Relaxed structures from a DFT study of the aqueous oxidation of the Si-Si bond of SiF3-Si(SiH3)3 (a cluster model of silicon) by H2O2; 3 further explicit waters, multistep oxidation

They can include metastable forms and fragments. Learned potentials proposed many of the starting structures.

The reactants' complex (3 F, 17 H, 5 O and 5 Si atoms, singlet), relaxed in B3LYP-D4 in a continuum of water:
30
pbc="F F F"
F 1.19 -0.243 -1.444
Si 1.556 -0.211 0.121
F 2.014 1.284 0.487
F 2.985 -0.981 0.113
Si 0.181 -1.335 1.613
Si 1.606 -2.733 2.849
Si -0.935 0.214 2.979
Si -1.3 -2.641 0.345
O -0.731 1.148 0.023
O -0.687 2.584 -0.019
O 1.079 3.029 -2.071
O -2.199 0.642 -2.118
O -0.406 1.59 -3.939
H 0.814 -3.467 3.87
H 2.648 -1.928 3.538
H 2.271 -3.718 1.957
H -2.326 0.427 2.514
H -0.984 -0.329 4.364
H -0.204 1.504 3.01
H -2.244 -1.781 -0.411
H -2.071 -3.518 1.262
H -0.539 -3.488 -0.61
H -1.318 0.914 -0.76
H -0.006 2.768 -0.718
H 1.981 2.716 -1.896
H 1.18 3.966 -2.306
H -2.32 -0.314 -2.225
H -1.577 0.913 -2.842
H 0.197 2.081 -3.335
H 0.147 0.91 -4.352

The products' complex (3 F, 17 H, 5 O and 5 Si atoms, singlet), relaxed in B3LYP-D4 in a continuum of water:
30
pbc="F F F"
F 0.458 2.191 1.766
Si 0.111 2.234 0.083
F -0.757 3.598 0.344
F -0.22 2.38 -1.59
Si -1.208 -0.368 -0.881
Si 0.574 -1.274 -2.123
Si -2.801 0.553 -2.349
Si -2.167 -2.076 0.414
O -0.652 0.774 0.191
O 0.047 -0.108 3.092
O 1.762 2.295 -0.205
O 1.742 -1.484 1.857
O 3.181 0.12 0.591
H 1.364 -0.206 -2.791
H 0.035 -2.187 -3.167
H 1.494 -2.058 -1.253
H -3.8 -0.48 -2.74
H -2.183 1.079 -3.594
H -3.524 1.664 -1.673
H -3.238 -1.548 1.302
H -2.76 -3.11 -0.476
H -1.137 -2.73 1.266
H 0.307 0.026 4.017
H 0.124 0.775 2.66
H 1.987 2.396 -1.143
H 3.924 0.41 1.142
H 1.017 -0.937 2.388
H 1.284 -2.069 1.227
H 2.692 0.947 0.337
H 2.341 -0.804 1.31

An intermediate (3 F, 17 H, 5 O and 5 Si atoms, singlet), relaxed in B3LYP-D4 in a continuum of water:
30
pbc="F F F"
F 2.472 -1.028 1.004
Si 1.008 -1.742 0.716
F 0.8 -3.011 1.729
F 1.72 -2.74 -0.458
Si -0.605 -1.037 -0.859
Si 0.343 0.554 -2.295
Si -1.115 -2.902 -2.188
Si -2.602 -0.256 0.083
O 0.197 -0.617 1.866
O 0.74 -0.643 3.226
O -0.986 3.485 0.325
O 0.6 1.934 1.633
O 2.91 1.723 0.549
H 0.565 1.856 -1.614
H 1.654 0.063 -2.799
H -0.545 0.791 -3.465
H -2.337 -2.648 -2.999
H -0.002 -3.215 -3.123
H -1.369 -4.101 -1.346
H -2.41 0.978 0.885
H -3.6 0.037 -0.982
H -3.18 -1.301 0.971
H 0.324 0.955 1.661
H 0.032 -1.108 3.706
H -0.053 2.492 1.078
H -1.916 3.224 0.422
H -0.817 3.45 -0.631
H 1.528 1.945 1.193
H 3.633 2.106 1.072
H 3.01 0.755 0.64
